Trigonal Hf4C3O from first principles

Hf4C3O was built from Ti4C3O (R-3m; itself a constructed crystal) by replacing Ti by Hf.

Method
The geometry is from r2SCAN (our DFT code, 500 eV cutoff) under symmetry constraints. Values from PBEsol (our DFT code) and the machine-learned potential SevenNet-0 follow a separate relaxation.

Computing times, on virtual CPUs of a shared AMD EPYC server
Method | k-points | One run
r2SCAN (our DFT code) | 13×13×13 | 3 min on 1 CPU
r2SCAN (VASP) | 13×13×13 | not given
PBEsol (our DFT code) | 13×13×13 | 90 s on 1 CPU
r2SCAN+D3(BJ)-ATM (our DFT code) | 13×13×13 | 1.8 min on 1 CPU
HSE06 (our DFT code) | 11×11×11 | 75 s on 16 CPUs
SevenNet-0 | n/a | under 1 s on 1 CPU
One run is the wall time to compute the 8-atom cell from scratch, at fixed geometry with those k-points, plus any analysis of its bands, orbitals and charges, which differs between methods.

The formation energy's elemental references include diamond-cubic C. The density of states is a broadened average over interpolated bands, and can be 20% or more from the value at the Fermi level itself.

Properties
Property | r2SCAN | PBEsol | SevenNet-0
Formation energy (eV/atom) | −1.544 | −1.426 | −1.431
Volume per atom (Å³) | 12.40 | 12.15 | 12.35
Bulk modulus (GPa) | n/a | n/a | 226
Density of states at E_F (states/eV per atom) | 0.28 | 0.28 | n/a
Highest phonon at Γ (cm⁻¹) | n/a | 656 | 606

It has no band gap in r2SCAN, and the states at the Fermi level are mainly Hf d. It has none in HSE06 either.

Stability
At 0 K, PBEsol finds no imaginary vibration at the zone centre, though SevenNet-0 finds it unstable, with imaginary vibration in a supercell of 32 atoms (down to 112i cm⁻¹).

Structure
data_Hf4C3O
_symmetry_space_group_name_H-M 'R-3m'
_symmetry_Int_Tables_number 166
_cell_length_a 3.282
_cell_length_b 3.282
_cell_length_c 31.9
_cell_angle_alpha 90
_cell_angle_beta 90
_cell_angle_gamma 120
loop_
_atom_site_label
_atom_site_fract_x
_atom_site_fract_y
_atom_site_fract_z
C1 0 0 0
C2 0 0 0.2475
O1 0 0 0.5
Hf1 0 0 0.1213
Hf2 0 0 0.3739